Relaxed structures from a DFT study of Zr(NEtMe)4 adsorbed on Si(100)-(2×1), with one OH and one H on each dimer, and every OH on the same side of the row

They can include metastable forms and reference structures, such as a clean host or a free molecule. Learned potentials proposed many of the starting structures, and made any amorphous part.

A slab (C12H80N4O8Si112Zr), relaxed in r2SCAN+rVV10 with the first 64 atoms held:
217
Lattice="15.3747 0 0 0 15.3747 0 0 0 35" pbc="T T F"
H 1.139 0 5.006
H 2.704 0 5.006
H 4.983 0 5.006
H 6.548 0 5.006
H 8.827 0 5.006
H 10.392 0 5.006
H 12.671 0 5.006
H 14.235 0 5.006
H 1.137 3.844 5
H 2.707 3.844 5
H 4.98 3.844 5
H 6.551 3.844 5
H 8.824 3.844 5
H 10.395 3.844 5
H 12.668 3.844 5
H 14.238 3.844 5
H 1.139 7.687 5.006
H 2.704 7.687 5.006
H 4.983 7.687 5.006
H 6.548 7.687 5.006
H 8.827 7.687 5.006
H 10.392 7.687 5.006
H 12.671 7.687 5.006
H 14.235 7.687 5.006
H 1.137 11.531 5
H 2.707 11.531 5
H 4.98 11.531 5
H 6.551 11.531 5
H 8.824 11.531 5
H 10.395 11.531 5
H 12.668 11.531 5
H 14.238 11.531 5
Si 0 0 5.928
Si 3.844 0 5.928
Si 7.687 0 5.928
Si 11.531 0 5.928
Si 0 3.844 5.928
Si 3.844 3.844 5.928
Si 7.687 3.844 5.928
Si 11.531 3.844 5.928
Si 0 7.687 5.928
Si 3.844 7.687 5.928
Si 7.687 7.687 5.928
Si 11.531 7.687 5.928
Si 0 11.531 5.928
Si 3.844 11.531 5.928
Si 7.687 11.531 5.928
Si 11.531 11.531 5.928
Si 0 1.922 7.287
Si 3.844 1.922 7.287
Si 7.687 1.922 7.287
Si 11.531 1.922 7.287
Si 0 5.766 7.287
Si 3.844 5.766 7.287
Si 7.687 5.766 7.287
Si 11.531 5.766 7.287
Si 0 9.609 7.287
Si 3.844 9.609 7.287
Si 7.687 9.609 7.287
Si 11.531 9.609 7.287
Si 0 13.453 7.287
Si 3.844 13.453 7.287
Si 7.687 13.453 7.287
Si 11.531 13.453 7.287
Si 1.925 1.954 8.649
Si 9.609 1.955 8.643
Si 13.453 1.957 8.638
Si 1.924 5.728 8.65
Si 9.606 5.732 8.646
Si 13.455 5.734 8.641
Si 1.924 9.639 8.643
Si 5.765 9.639 8.644
Si 9.61 9.642 8.639
Si 13.45 9.641 8.635
Si 1.923 13.43 8.647
Si 9.604 13.427 8.644
Si 13.455 13.421 8.635
Si 5.764 1.956 8.652
Si 5.765 5.727 8.653
Si 5.768 13.434 8.65
Si 1.929 0.006 9.937
Si 5.765 0.011 9.945
Si 9.593 0.006 9.925
Si 13.465 0.001 9.905
Si 1.924 7.685 9.923
Si 5.76 7.685 9.924
Si 9.609 7.69 9.917
Si 13.445 7.691 9.912
Si 1.932 3.838 10.097
Si 5.758 3.837 10.105
Si 9.598 3.839 10.085
Si 13.464 3.843 10.078
Si 1.924 11.532 10.071
Si 5.771 11.534 10.071
Si 9.611 11.532 10.072
Si 13.447 11.53 10.063
Si 15.372 0.006 11.244
Si 7.688 7.683 11.234
Si 11.528 7.671 11.24
Si 15.364 7.683 11.224
Si 11.538 15.338 11.203
Si 7.685 0.019 11.276
Si 3.842 7.662 11.255
Si 3.845 15.37 11.274
Si 15.365 11.529 11.45
Si 0.006 3.826 11.49
Si 3.841 3.815 11.525
Si 7.683 3.817 11.505
Si 11.535 3.845 11.458
Si 3.85 11.526 11.462
Si 7.694 11.532 11.468
Si 11.532 11.523 11.468
Si 11.543 1.8 12.647
Si 7.695 5.861 12.711
Si 11.532 5.852 12.731
Si 15.363 5.866 12.704
Si 3.842 9.512 12.71
Si 7.684 9.512 12.716
Si 11.524 9.503 12.715
Si 15.356 9.517 12.699
Si 3.85 13.525 12.731
Si 7.696 13.547 12.721
Si 11.536 13.54 12.716
Si 15.363 13.54 12.694
Si 0.013 1.811 12.765
Si 3.839 1.791 12.797
Si 7.659 1.818 12.818
Si 3.839 5.852 12.767
Si 9.659 1.213 13.915
Si 13.423 1.202 13.923
Si 1.887 6.525 13.917
Si 5.79 6.492 13.932
Si 9.608 6.478 13.934
Si 13.456 6.479 13.934
Si 1.903 8.935 13.918
Si 5.758 8.911 13.94
Si 9.599 8.9 13.942
Si 13.443 8.902 13.938
Si 1.905 14.109 13.914
Si 5.779 14.118 13.947
Si 9.621 14.163 13.931
Si 13.456 14.156 13.926
Si 1.907 1.156 14.032
Si 5.736 1.176 14.098
H 5.877 5.997 15.341
H 9.601 5.964 15.339
H 13.467 5.961 15.337
H 1.771 6.093 15.338
H 1.836 13.506 15.279
H 5.826 13.491 15.303
H 9.636 13.645 15.334
H 13.456 13.638 15.329
O 9.8 1.877 15.447
O 13.216 1.847 15.454
H 3.936 3.598 15.504
O 5.658 9.543 15.481
O 9.508 9.541 15.479
O 13.353 9.548 15.472
O 1.803 9.57 15.457
O 1.795 1.681 15.582
O 5.672 1.69 15.635
H 10.717 1.983 15.728
H 3.862 5.323 15.83
H 10.347 9.627 15.942
H 14.192 9.635 15.936
H 2.639 9.664 15.923
H 14.008 1.882 16
H 6.493 9.625 15.951
H 2.529 1.448 16.242
C 3.635 4.341 16.252
H 7.734 2.362 16.421
H 2.547 4.261 16.369
H 4.702 14.928 16.512
H 8.006 0.01 16.645
H 3.019 14.437 16.717
H 7.654 4.659 17.063
H 9.261 3.919 17.242
C 3.86 14.948 17.204
H 4.366 6.9 17.315
N 7.619 2.582 17.409
N 4.321 4.123 17.513
N 3.519 0.942 17.569
Zr 5.189 2.295 17.567
C 8.228 3.907 17.606
C 7.89 0.152 17.721
H 9.429 1.636 17.942
H 6.841 15.354 17.981
H 1.574 0.356 18.071
C 8.357 1.531 18.14
H 1.633 2.876 18.078
H 4.129 14.335 18.08
H 8.475 14.757 18.226
H 5.728 6.373 18.304
C 4.64 6.472 18.281
C 2.412 0.91 18.524
C 3.973 5.119 18.511
H 2.879 5.248 18.522
H 8.228 4.161 18.665
C 1.931 2.284 18.947
H 4.342 7.181 19.056
H 8.192 1.687 19.207
H 2.705 0.331 19.415
H 2.712 2.826 19.482
H 4.248 4.743 19.499
N 5.534 1.962 19.596
H 1.067 2.19 19.608
H 6.33 3.908 19.651
H 5.006 15.344 19.765
C 6.159 3.053 20.314
C 5.426 0.76 20.394
H 6.431 0.413 20.7
H 7.136 2.774 20.747
H 5.539 3.426 21.14
H 3.576 1.292 21.391
C 4.563 0.901 21.647
H 4.435 15.304 22.129
H 5.016 1.572 22.378

A slab (C12H80N4O8Si112Zr), relaxed in r2SCAN+rVV10 with the first 64 atoms held:
217
Lattice="15.3747 0 0 0 15.3747 0 0 0 35" pbc="T T F"
H 1.139 0 5.006
H 2.704 0 5.006
H 4.983 0 5.006
H 6.548 0 5.006
H 8.827 0 5.006
H 10.392 0 5.006
H 12.671 0 5.006
H 14.235 0 5.006
H 1.137 3.844 5
H 2.707 3.844 5
H 4.98 3.844 5
H 6.551 3.844 5
H 8.824 3.844 5
H 10.395 3.844 5
H 12.668 3.844 5
H 14.238 3.844 5
H 1.139 7.687 5.006
H 2.704 7.687 5.006
H 4.983 7.687 5.006
H 6.548 7.687 5.006
H 8.827 7.687 5.006
H 10.392 7.687 5.006
H 12.671 7.687 5.006
H 14.235 7.687 5.006
H 1.137 11.531 5
H 2.707 11.531 5
H 4.98 11.531 5
H 6.551 11.531 5
H 8.824 11.531 5
H 10.395 11.531 5
H 12.668 11.531 5
H 14.238 11.531 5
Si 0 0 5.928
Si 3.844 0 5.928
Si 7.687 0 5.928
Si 11.531 0 5.928
Si 0 3.844 5.928
Si 3.844 3.844 5.928
Si 7.687 3.844 5.928
Si 11.531 3.844 5.928
Si 0 7.687 5.928
Si 3.844 7.687 5.928
Si 7.687 7.687 5.928
Si 11.531 7.687 5.928
Si 0 11.531 5.928
Si 3.844 11.531 5.928
Si 7.687 11.531 5.928
Si 11.531 11.531 5.928
Si 0 1.922 7.287
Si 3.844 1.922 7.287
Si 7.687 1.922 7.287
Si 11.531 1.922 7.287
Si 0 5.766 7.287
Si 3.844 5.766 7.287
Si 7.687 5.766 7.287
Si 11.531 5.766 7.287
Si 0 9.609 7.287
Si 3.844 9.609 7.287
Si 7.687 9.609 7.287
Si 11.531 9.609 7.287
Si 0 13.453 7.287
Si 3.844 13.453 7.287
Si 7.687 13.453 7.287
Si 11.531 13.453 7.287
Si 1.922 1.958 8.646
Si 5.766 1.955 8.648
Si 9.608 1.957 8.646
Si 13.452 1.957 8.644
Si 1.922 5.729 8.647
Si 5.766 5.729 8.65
Si 9.607 5.73 8.647
Si 13.455 5.731 8.648
Si 1.92 9.638 8.638
Si 5.767 9.638 8.641
Si 9.611 9.64 8.639
Si 13.452 9.637 8.642
Si 1.92 13.429 8.64
Si 5.767 13.431 8.646
Si 9.609 13.43 8.642
Si 13.455 13.424 8.643
Si 1.919 0.007 9.923
Si 5.767 0.008 9.935
Si 9.604 0.007 9.928
Si 13.456 0.004 9.92
Si 1.916 7.686 9.917
Si 5.765 7.686 9.922
Si 9.611 7.688 9.918
Si 13.452 7.685 9.925
Si 1.927 3.841 10.095
Si 5.765 3.838 10.097
Si 9.602 3.841 10.095
Si 13.461 3.841 10.091
Si 1.912 11.532 10.059
Si 5.77 11.532 10.067
Si 9.619 11.534 10.065
Si 13.45 11.528 10.071
Si -0.001 0.004 11.247
Si -0.001 7.672 11.246
Si 3.836 7.672 11.235
Si 7.692 7.678 11.237
Si 11.529 7.67 11.244
Si 3.838 15.371 11.245
Si 11.533 15.353 11.234
Si 7.689 0.008 11.264
Si 3.834 11.525 11.439
Si 0.009 3.825 11.501
Si 3.848 3.823 11.506
Si 7.681 3.828 11.51
Si 11.533 3.837 11.481
Si 7.701 11.535 11.452
Si 11.533 11.526 11.472
Si 15.37 11.521 11.462
Si 11.533 1.804 12.707
Si 0.004 5.855 12.738
Si 3.842 5.863 12.736
Si 7.691 5.867 12.737
Si 11.531 5.855 12.739
Si 3.823 9.52 12.69
Si 7.697 9.524 12.697
Si 11.526 9.504 12.717
Si 15.367 9.506 12.72
Si 3.827 13.525 12.695
Si 7.702 13.538 12.716
Si 11.53 13.54 12.729
Si 15.362 13.539 12.7
Si 0.024 1.806 12.768
Si 3.832 1.795 12.764
Si 7.681 1.811 12.794
Si 13.443 1.202 13.945
Si 1.924 6.487 13.95
Si 9.611 6.485 13.949
Si 13.456 6.477 13.946
Si 5.766 6.561 13.9
Si 1.916 8.91 13.942
Si 9.599 8.908 13.943
Si 13.441 8.9 13.945
Si 5.754 8.962 13.895
Si 1.908 14.116 13.912
Si 5.756 14.086 13.906
Si 9.612 14.152 13.95
Si 13.456 14.153 13.934
Si 5.743 1.122 13.984
Si 1.928 1.165 14.035
Si 9.634 1.202 13.971
H 5.765 6.187 15.336
H 1.868 13.497 15.27
H 5.751 13.509 15.284
H 9.612 13.615 15.345
H 13.465 13.629 15.335
H 1.924 5.976 15.356
H 9.607 5.975 15.356
H 13.453 5.965 15.351
O 5.651 9.595 15.436
O 9.665 1.839 15.508
O 13.304 1.837 15.483
O 13.335 9.549 15.476
O 1.839 9.563 15.473
O 9.494 9.562 15.473
O 5.682 1.545 15.597
O 1.865 1.722 15.573
H 4.36 4.411 15.627
H 10.545 1.946 15.886
H 5.823 2.501 15.903
H 2.682 9.656 15.928
H 6.485 9.671 15.911
H 14.122 1.886 15.987
H 7.173 4.603 16.023
H 10.325 9.64 15.951
H 14.164 9.62 15.96
H 2.533 1.413 16.283
H 6.856 15.082 16.633
C 4.429 4.284 16.717
H 4.53 14.752 16.833
H 2.819 14.348 16.87
H 3.559 3.675 17.004
C 6.865 4.452 17.07
N 5.661 3.641 17.15
H 4.299 5.275 17.174
H 8.249 2.832 17.433
C 3.619 14.842 17.436
H 6.653 5.459 17.465
H 8.404 15.132 17.465
C 7.323 14.986 17.613
N 3.3 0.871 17.7
H 1.39 2.871 17.822
C 8.012 3.819 17.835
H 8.907 4.438 17.755
H 1.283 0.393 17.996
H 7.168 13.952 17.95
Zr 5.196 1.831 18.102
H 3.77 14.26 18.358
N 6.792 0.599 18.536
C 2.084 0.945 18.513
C 1.621 2.369 18.763
H 7.76 3.71 18.893
H 2.388 2.946 19.285
H 0.719 2.37 19.378
H 2.23 0.425 19.474
H 8.638 0.926 19.475
H 5.042 4.682 19.573
C 7.595 0.693 19.748
N 4.861 2.658 19.933
H 8.026 13.958 20.094
H 7.233 1.538 20.34
C 4.862 4.022 20.425
H 4.409 0.676 20.472
C 7.581 14.808 20.612
H 3.864 4.275 20.822
C 4.464 1.675 20.924
H 6.558 14.541 20.885
H 6.907 4.061 21.142
H 3.472 1.897 21.345
C 5.905 4.3 21.505
H 8.15 14.971 21.53
H 5.176 1.597 21.757
H 5.885 5.355 21.784
H 5.721 3.717 22.408

A slab (C12H80N4O8Si112Zr), relaxed in r2SCAN+rVV10 with the first 64 atoms held:
217
Lattice="15.3747 0 0 0 15.3747 0 0 0 35" pbc="T T F"
H 1.139 0 5.006
H 2.704 0 5.006
H 4.983 0 5.006
H 6.548 0 5.006
H 8.827 0 5.006
H 10.392 0 5.006
H 12.671 0 5.006
H 14.235 0 5.006
H 1.137 3.844 5
H 2.707 3.844 5
H 4.98 3.844 5
H 6.551 3.844 5
H 8.824 3.844 5
H 10.395 3.844 5
H 12.668 3.844 5
H 14.238 3.844 5
H 1.139 7.687 5.006
H 2.704 7.687 5.006
H 4.983 7.687 5.006
H 6.548 7.687 5.006
H 8.827 7.687 5.006
H 10.392 7.687 5.006
H 12.671 7.687 5.006
H 14.235 7.687 5.006
H 1.137 11.531 5
H 2.707 11.531 5
H 4.98 11.531 5
H 6.551 11.531 5
H 8.824 11.531 5
H 10.395 11.531 5
H 12.668 11.531 5
H 14.238 11.531 5
Si 0 0 5.928
Si 3.844 0 5.928
Si 7.687 0 5.928
Si 11.531 0 5.928
Si 0 3.844 5.928
Si 3.844 3.844 5.928
Si 7.687 3.844 5.928
Si 11.531 3.844 5.928
Si 0 7.687 5.928
Si 3.844 7.687 5.928
Si 7.687 7.687 5.928
Si 11.531 7.687 5.928
Si 0 11.531 5.928
Si 3.844 11.531 5.928
Si 7.687 11.531 5.928
Si 11.531 11.531 5.928
Si 0 1.922 7.287
Si 3.844 1.922 7.287
Si 7.687 1.922 7.287
Si 11.531 1.922 7.287
Si 0 5.766 7.287
Si 3.844 5.766 7.287
Si 7.687 5.766 7.287
Si 11.531 5.766 7.287
Si 0 9.609 7.287
Si 3.844 9.609 7.287
Si 7.687 9.609 7.287
Si 11.531 9.609 7.287
Si 0 13.453 7.287
Si 3.844 13.453 7.287
Si 7.687 13.453 7.287
Si 11.531 13.453 7.287
Si 1.919 1.953 8.635
Si 5.767 1.951 8.643
Si 9.609 1.952 8.643
Si 13.454 1.954 8.639
Si 1.924 5.734 8.634
Si 5.766 5.743 8.647
Si 9.611 5.747 8.65
Si 13.448 5.74 8.644
Si 1.922 9.644 8.638
Si 5.768 9.641 8.65
Si 13.452 9.642 8.643
Si 1.924 13.42 8.641
Si 13.449 13.418 8.646
Si 9.607 9.643 8.652
Si 5.767 13.415 8.65
Si 9.608 13.413 8.652
Si 1.914 0.003 9.912
Si 13.453 0.002 9.916
Si 1.933 7.688 9.905
Si 5.773 7.693 9.937
Si 9.608 7.698 9.945
Si 13.437 7.694 9.925
Si 5.767 15.372 9.923
Si 9.604 15.372 9.924
Si 1.916 3.842 10.063
Si 5.767 3.844 10.07
Si 9.615 3.846 10.07
Si 13.455 3.844 10.071
Si 1.933 11.53 10.078
Si 5.776 11.524 10.098
Si 9.601 11.524 10.106
Si 13.442 11.526 10.086
Si 0.007 7.651 11.203
Si 3.841 7.693 11.244
Si 3.834 15.37 11.226
Si 11.532 15.369 11.233
Si 15.372 15.357 11.239
Si 7.689 7.683 11.275
Si 11.528 7.705 11.276
Si 7.686 15.349 11.254
Si 3.833 3.841 11.449
Si 0.001 3.835 11.467
Si 7.694 3.838 11.46
Si 11.538 3.843 11.467
Si 0.004 11.531 11.459
Si 3.85 11.513 11.491
Si 7.685 11.5 11.527
Si 11.526 11.503 11.506
Si 0.012 9.486 12.649
Si 3.826 1.829 12.7
Si 7.686 1.824 12.708
Si 11.528 1.824 12.716
Si 15.368 1.815 12.714
Si 7.694 5.836 12.73
Si 0.005 5.851 12.715
Si 3.832 5.852 12.693
Si 11.541 5.858 12.719
Si 0.002 13.539 12.731
Si 11.539 13.547 12.711
Si 3.833 13.552 12.706
Si 3.856 9.497 12.765
Si 7.683 9.476 12.801
Si 11.502 9.504 12.819
Si 7.683 13.539 12.766
Si 1.912 1.214 13.938
Si 5.748 1.248 13.918
Si 9.601 1.223 13.94
Si 13.444 1.213 13.941
Si 5.748 6.417 13.913
Si 9.623 6.426 13.945
Si 1.926 6.467 13.925
Si 13.465 6.473 13.93
Si 1.892 8.887 13.923
Si 13.503 8.898 13.916
Si 1.925 14.166 13.935
Si 5.733 14.213 13.919
Si 9.634 14.18 13.931
Si 13.452 14.165 13.933
Si 5.748 8.839 14.034
Si 9.581 8.857 14.1
H 5.678 5.812 15.276
H 9.671 5.796 15.301
H 1.926 5.948 15.328
H 13.478 5.955 15.333
H 1.935 13.649 15.338
H 9.72 13.684 15.339
H 13.446 13.65 15.339
H 5.622 13.782 15.341
O 13.642 9.559 15.449
O 1.82 1.861 15.472
O 5.651 1.884 15.457
O 9.498 1.857 15.479
O 13.355 1.853 15.479
O 1.689 9.531 15.455
H 7.78 11.228 15.503
O 5.631 9.359 15.585
O 9.522 9.364 15.639
H 14.559 9.664 15.731
H 7.714 12.961 15.784
H 2.658 1.948 15.937
H 14.195 1.941 15.94
H 6.489 1.98 15.921
H 10.332 1.934 15.954
H 2.483 9.566 15.999
H 6.367 9.126 16.246
C 7.482 11.992 16.231
H 6.393 11.919 16.348
H 11.584 10.037 16.428
H 8.529 7.231 16.494
H 6.847 6.742 16.723
H 11.866 7.683 16.657
H 11.496 12.334 17.066
C 7.696 7.253 17.197
H 8.13 14.58 17.245
H 13.104 11.6 17.25
N 11.465 10.258 17.415
N 8.164 11.802 17.499
N 7.36 8.622 17.564
Zr 9.034 9.974 17.567
C 12.071 11.585 17.612
C 11.743 7.828 17.733
H 10.693 7.654 17.986
H 13.277 9.318 17.956
H 7.976 6.641 18.07
H 5.42 8.036 18.081
C 12.204 9.21 18.15
H 5.48 10.555 18.085
H 12.327 7.062 18.244
H 9.524 14.105 18.216
C 8.434 14.176 18.212
C 6.261 8.591 18.528
C 7.805 12.811 18.479
H 6.708 12.914 18.5
H 12.068 11.84 18.671
C 5.782 9.964 18.953
H 8.132 14.891 18.98
H 12.035 9.368 19.216
H 6.56 8.012 19.417
H 6.567 10.507 19.483
H 8.101 12.463 19.471
N 9.374 9.628 19.593
H 4.922 9.872 19.618
H 10.15 11.582 19.643
H 8.87 7.63 19.759
C 9.986 10.728 20.31
C 9.28 8.424 20.39
H 10.29 8.088 20.695
H 10.964 10.462 20.746
H 9.358 11.099 21.131
H 7.425 8.931 21.388
C 8.417 8.554 21.643
H 8.303 7.58 22.125
H 8.861 9.231 22.374

The free adsorbate (C12H32N4Zr), relaxed in r2SCAN+rVV10:
49
C12H32N4Zr
Zr -0.133 -0.126 -0.278
C 2.336 -3.191 1.318
C 2.345 -1.716 0.924
N 1.489 -1.399 -0.202
C 1.974 -1.912 -1.467
H 1.32 -3.513 1.559
H 2.708 -3.825 0.511
H 2.969 -3.361 2.191
H 3.383 -1.41 0.703
H 2.025 -1.115 1.781
H 1.369 -1.523 -2.294
H 3.016 -1.607 -1.657
H 1.935 -3.008 -1.533
C 0.453 2.689 2.983
C -0.545 2.199 1.937
N -0.35 0.825 1.53
C -0.608 -0.148 2.573
H 1.476 2.571 2.622
H 0.358 2.134 3.917
H 0.285 3.745 3.207
H -1.568 2.334 2.331
H -0.473 2.828 1.044
H 0.139 -0.134 3.378
H -0.594 -1.168 2.158
H -1.6 -0.009 3.033
C 2.226 1.987 -0.863
C 1.196 2.146 -1.97
N 0.048 1.276 -1.799
C -0.904 1.462 -2.875
H 2.632 0.972 -0.842
H 1.787 2.196 0.117
H 3.056 2.679 -1.007
H 0.861 3.196 -2.006
H 1.678 1.954 -2.944
H -1.756 0.789 -2.759
H -0.452 1.26 -3.858
H -1.285 2.494 -2.906
C -3.361 0.547 -0.019
C -3.196 -0.826 -0.65
N -1.811 -1.233 -0.776
C -1.713 -2.565 -1.341
H -4.412 0.838 -0.01
H -2.812 1.312 -0.578
H -2.994 0.556 1.008
H -3.671 -0.827 -1.646
H -3.757 -1.566 -0.055
H -2.177 -2.617 -2.339
H -2.218 -3.313 -0.712
H -0.67 -2.872 -1.44
